Relaxed surfaces of WAl2O6 (P-31m)

Miller indices refer to the conventional cell with roughly a = 4.8 Å, c = 4.3 Å. A slab's termination, or an adsorbate's site, needn't be the most stable one. Unless it was free, the lattice is the bulk crystal's, which may come from another functional.

A (0001) slab (6 Al, 18 O and 3 W atoms), relaxed in r2SCAN:
27
Lattice="4.7552 0 0 -2.3776 4.1182 0 0 0 27.561" pbc="T T F"
O 3.198 0.073 8.367
O 0.842 1.312 8.367
O 3.093 2.733 8.367
W 0 0 9.193
Al 2.378 1.373 9.278
O 1.665 0.093 10.555
O 3.842 1.395 10.555
O 1.626 2.63 10.555
Al 0 2.745 11.495
Al 2.378 1.373 11.82
O 0.745 1.377 12.667
O -1.557 2.785 12.667
O 0.813 4.074 12.667
W 0 0 13.78
O 1.565 0.044 14.894
O 3.935 1.333 14.894
O 1.633 2.741 14.894
Al 0 2.745 15.741
Al 2.378 1.373 16.066
O 0.752 1.488 17.006
O -1.465 2.723 17.006
O 0.713 4.025 17.006
Al 0 2.745 18.283
W 0 0 18.368
O -0.716 1.385 19.194
O 1.536 2.806 19.194
O -0.82 4.045 19.194

A (0001) slab (6 Al, 18 O and 3 W atoms), relaxed in r2SCAN with the first 9 atoms held:
27
Lattice="4.7552 0 0 -2.3776 4.1182 0 0 0 26.4518" pbc="T T F"
W 0 0 11.644
O 1.574 0 12.753
O -0.787 1.363 12.753
O 1.591 2.755 12.753
Al 2.378 1.373 13.78
Al 0 2.745 13.78
O 3.181 0 14.808
O 0.787 1.363 14.808
O -1.591 2.755 14.808
W 0 0 7.771
O 1.752 0 8.25
O -0.876 1.517 8.25
O 1.502 2.601 8.25
Al 2.378 1.373 9.528
Al 0 2.745 9.528
O 3.184 0 10.389
O 0.786 1.361 10.389
O -1.592 2.757 10.389
W 0 0 16.017
O 1.551 0 17.046
O -0.775 1.343 17.046
O 1.602 2.775 17.046
Al 2.378 1.373 18.156
Al 0 2.745 18.156
O 2.788 0 19.267
O 0.984 1.704 19.267
O -1.394 2.414 19.267

A (11-20) slab (10 Al, 30 O and 5 W atoms), relaxed in r2SCAN:
45
Lattice="4.2737 0 0 0 8.2363 0 0 0 25.8574" pbc="T T F"
O 1.573 0 7.188
O 0.843 2.784 7.374
O 0.843 5.452 7.374
Al 1.89 1.407 8.113
Al 1.89 6.829 8.113
W 0.086 4.118 8.31
O 2.998 2.753 8.82
O 2.998 5.483 8.82
O 3.257 0 9.027
O 1.098 1.389 9.771
O 1.063 4.118 9.812
O 1.098 6.847 9.771
W 4.236 0 10.54
Al 2.173 2.697 10.549
Al 2.173 5.539 10.549
O 3.168 4.118 11.304
O 3.175 1.38 11.354
O 3.175 6.857 11.354
O 1.127 0 12.131
O 1.115 2.77 12.143
O 1.115 5.467 12.143
Al 2.137 1.348 12.929
W 0 4.118 12.929
Al 2.137 6.888 12.929
O 3.147 0 13.726
O 3.159 2.77 13.714
O 3.159 5.467 13.714
O 1.098 1.38 14.504
O 1.098 6.857 14.504
O 1.105 4.118 14.554
W 0.038 0 15.317
Al 2.1 2.697 15.309
Al 2.1 5.539 15.309
O 3.211 4.118 16.045
O 3.176 1.389 16.087
O 3.176 6.847 16.087
O 1.016 0 16.83
O 1.276 2.753 17.037
O 1.276 5.483 17.037
W 4.188 4.118 17.547
Al 2.383 1.407 17.744
Al 2.383 6.829 17.744
O 3.43 2.784 18.483
O 3.43 5.452 18.483
O 2.701 0 18.669

A (10-11) slab (8 Al, 24 O and 4 W atoms), relaxed in r2SCAN:
36
Lattice="4.7552 0 0 2.3776 5.9349 0 0 0 27.1389" pbc="T T F"
O 0.744 0.255 7.344
O 5.625 4.989 8.246
W 4.676 0.099 8.821
O 3.952 1.94 8.751
Al 4.667 3.697 8.938
O 3.039 4.165 9.22
O 1.601 0.842 9.789
Al 2.433 2.509 9.776
O 5.594 3.215 10.35
O 6.343 5.792 10.842
O 3.217 2.255 11.361
Al 2.389 0.489 11.453
O 3.985 4.774 11.829
W 4.779 3.015 12.202
O 0.823 1.309 12.277
Al 2.381 5.507 12.454
O 1.58 3.861 12.896
O 3.159 0.357 13.276
O 3.974 2.94 13.863
O 3.175 5.371 14.243
Al 2.375 3.725 14.685
W 2.354 0.282 14.937
O 1.555 1.989 14.861
O 5.526 4.458 15.31
Al 4.744 2.808 15.686
O 3.915 1.042 15.778
O 3.167 3.44 16.297
O 1.538 0.083 16.789
Al 4.7 0.789 17.363
O 5.532 2.455 17.35
O 6.472 5.067 17.919
Al 4.843 5.535 18.201
W 2.457 3.199 18.318
O 3.181 1.357 18.387
O 3.886 4.244 18.893
O 1.634 3.042 19.795

A (10-10) slab (6 Al, 18 O and 3 W atoms), relaxed in r2SCAN:
27
Lattice="4.2737 0 0 0 4.7552 0 0 0 25.7218" pbc="T T F"
O 0.996 0.985 7.344
O 3.277 3.77 7.344
Al 2.137 2.378 7.603
W 0 0 8.641
O 3.132 1.54 8.785
O 1.142 3.215 8.785
O 1.097 0.778 10.081
O 3.177 3.978 10.081
Al 2.137 2.378 10.179
Al 2.137 0 11.463
O 3.165 1.584 11.504
O 1.109 3.171 11.504
O 1.111 0.81 12.861
W 0 2.378 12.861
O 3.163 3.945 12.861
O 3.165 1.584 14.218
O 1.109 3.171 14.218
Al 2.137 0 14.259
Al 2.137 2.378 15.543
O 1.097 0.778 15.641
O 3.177 3.978 15.641
O 3.132 1.54 16.937
O 1.142 3.215 16.937
W 0 0 17.081
Al 2.137 2.378 18.119
O 0.996 0.985 18.377
O 3.277 3.77 18.377

A (11-21) slab (20 Al, 60 O and 10 W atoms), relaxed in r2SCAN with the first 36 atoms held:
90
Lattice="8.2363 0 0 0 9.781 0 0 0 25.1286" pbc="T T F"
W 0 3.735 10.675
W 4.118 8.625 10.675
O 0 2 11.511
O 2.755 1.992 11.525
O 5.481 1.992 11.525
O 1.363 6.883 11.525
O 4.118 6.891 11.511
O 6.873 6.883 11.525
Al 1.373 0.711 11.714
Al 6.864 0.711 11.714
Al 2.745 5.602 11.714
Al 5.491 5.602 11.714
O 1.363 4.321 11.902
O 4.118 4.313 11.916
O 6.873 4.321 11.902
O 0 9.204 11.916
O 2.755 9.212 11.902
O 5.481 9.212 11.902
W 4.118 2.579 12.752
W 0 7.469 12.752
O 1.363 0.836 13.603
O 4.118 0.844 13.589
O 6.873 0.836 13.603
O 0 5.735 13.589
O 2.755 5.727 13.603
O 5.481 5.727 13.603
Al 1.373 4.446 13.791
Al 6.864 4.446 13.791
Al 2.745 9.336 13.791
Al 5.491 9.336 13.791
O 0 3.157 13.994
O 2.755 3.165 13.98
O 5.481 3.165 13.98
O 4.118 8.048 13.994
O 1.363 8.056 13.98
O 6.873 8.056 13.98
O 0.773 3.779 6.694
Al 2.345 3.152 6.788
O 4.048 8.612 6.815
O 3.671 4.247 6.932
O 1.239 9.042 7.349
O 6.866 8.809 7.393
O 7.86 1.401 7.51
O 2.635 1.716 7.588
O 5.191 6.189 7.588
Al 5.385 7.981 7.592
Al 2.651 8.088 7.569
O 2.4 6.349 7.855
Al 8.225 3.009 7.995
W 8.143 9.646 8.416
W 4.046 5.079 8.522
O 4.233 3.217 9.214
Al 2.663 1.731 9.343
O 6.941 3.155 9.284
O 0.008 7.773 9.288
O 1.247 3.103 9.377
O 5.47 7.984 9.437
Al 1.455 6.665 9.528
O 2.772 8.113 9.466
O 4.139 0.606 9.734
Al 5.508 1.944 9.705
O 0.016 5.401 9.704
Al 6.864 6.725 9.738
O 1.279 0.534 9.771
O 6.812 0.587 9.807
O 2.786 5.387 9.92
O 5.516 5.452 9.861
W 0.005 1.493 14.923
W 4.135 6.326 14.93
O 6.925 4.716 15.494
Al 2.758 3.317 15.788
O 1.355 4.519 15.773
Al 1.341 8.055 15.805
Al 6.882 8.072 15.798
O 2.69 9.446 15.785
O 5.573 9.478 15.769
O 4.16 4.574 15.881
O 0.004 9.352 15.852
O 1.435 2.018 15.983
O 6.894 2.075 16.013
O 2.727 6.927 15.98
O 5.471 6.976 16.02
Al 5.768 3.558 16.179
O 4.153 2.265 16.546
O 8.189 6.99 16.545
W 4.129 0.419 16.592
W 8.208 5.092 16.995
O 6.773 4.211 17.732
O 4.152 9.709 18.204
O 0.986 5.019 18.37

A (21-31) slab (16 Al, 48 O and 8 W atoms), relaxed in r2SCAN:
72
Lattice="6.3935 0 0 2.4485 8.9502 0 0 0 26.7052" pbc="T T F"
O 8.662 8.794 6.997
O 6.907 5.008 7.484
O 3.696 5.778 7.942
Al 2.108 5.242 8.03
O 4.826 3.168 8.397
Al 6.54 3.658 8.485
W 0.122 0.052 8.644
O 2.175 3.512 8.588
O 3.163 1.037 8.916
O 6.822 1.797 8.953
O 3.976 7.969 9.167
W 3.534 2.705 9.569
Al 4.007 6.047 9.645
Al 5.673 8.321 9.614
O 7.493 8.481 9.564
O 1.977 5.987 9.815
O 5.776 6.519 9.981
O 6.624 4.012 10.298
O 3.97 4.457 10.542
O 4.925 1.893 10.778
Al 6.737 2.264 10.951
O 2.186 2.457 11.053
W 7.132 5.662 11.188
O 5.59 8.832 11.331
O 0.455 0.4 11.402
Al 4.976 0.225 11.517
O 3.813 6.821 11.707
O 7.499 7.337 12.033
O 2.021 4.757 12.233
Al 3.927 5.004 12.301
O 5.757 5.306 12.523
W 4.194 8.394 12.603
O 6.645 2.71 12.771
Al 2.161 2.938 12.817
O 4.008 3.226 13.005
O 4.909 0.68 13.273
O 2.165 1.175 13.433
O 5.514 7.579 13.7
Al 7.361 7.866 13.888
O 2.878 8.095 13.934
W 5.328 2.411 14.102
O 3.765 5.499 14.182
Al 5.595 5.801 14.404
O 7.501 6.048 14.472
O 2.023 3.467 14.672
O 5.709 3.984 14.999
Al 2.097 1.63 15.189
O 6.618 1.455 15.303
O 3.932 1.973 15.374
W 2.39 5.143 15.517
O 7.336 8.348 15.652
Al 2.785 8.541 15.754
O 4.597 8.912 15.927
O 5.552 6.347 16.163
O 2.898 6.793 16.408
O 3.746 4.286 16.724
O 7.545 4.818 16.89
O 2.029 2.324 17.141
Al 3.849 2.484 17.091
Al 5.516 4.758 17.061
W 5.988 8.1 17.136
O 5.547 2.836 17.538
O 0.251 0.057 17.752
O 3.911 0.817 17.79
W 0.558 1.803 18.061
O 7.347 7.292 18.117
Al 2.982 7.147 18.221
O 4.696 7.637 18.308
Al 7.414 5.563 18.676
O 5.826 5.026 18.763
O 2.615 5.797 19.221
O 0.86 2.011 19.708

A (20-21) slab (12 Al, 36 O and 6 W atoms), relaxed in r2SCAN:
54
Lattice="4.7552 0 0 2.3776 9.4877 0 0 0 27.4341" pbc="T T F"
O 3.071 9.189 7.342
O 3.622 1.491 8.151
O 5.583 8.177 8.531
W 6.917 9.463 8.75
Al 2.284 2.335 8.93
O 0.964 3.53 9.223
O 1.438 0.929 9.569
Al 4.629 7.242 9.619
O 3 7.782 9.747
O 4.011 5.526 10.032
O 3.246 2.878 10.369
O 3.878 0.39 10.79
W 4.815 3.839 10.825
Al 2.447 6.447 10.804
O 5.566 7.291 11.139
Al 2.33 1.182 11.201
O 1.624 4.913 11.385
O 0.798 2.274 11.63
O 3.926 9.232 12.065
Al 4.707 0.685 12.374
O 3.206 6.703 12.401
O 4.004 4.287 12.587
O 3.141 1.649 12.885
W 4.79 7.711 12.905
Al 2.402 5.157 13.12
O 6.334 8.7 13.327
O 5.56 6.111 13.576
O 1.572 3.651 13.858
O 0.799 1.063 14.107
Al 4.731 4.606 14.314
W 2.343 2.052 14.529
O 3.992 8.113 14.549
O 3.129 5.475 14.847
O 3.927 3.059 15.033
Al 2.426 9.078 15.06
O 3.207 0.53 15.369
O 6.335 7.489 15.804
O 5.509 4.85 16.049
Al 4.803 8.581 16.233
O 1.567 2.472 16.295
Al 4.686 3.316 16.63
W 2.318 5.923 16.609
O 3.254 9.372 16.644
O 3.887 6.885 17.065
O 3.122 4.237 17.402
O 4.133 1.981 17.688
Al 2.504 2.521 17.815
O 5.695 8.834 17.865
O 6.168 6.233 18.212
Al 4.848 7.427 18.504
W 0.216 0.3 18.684
O 1.55 1.585 18.903
O 3.511 8.271 19.283
O 4.062 0.574 20.092
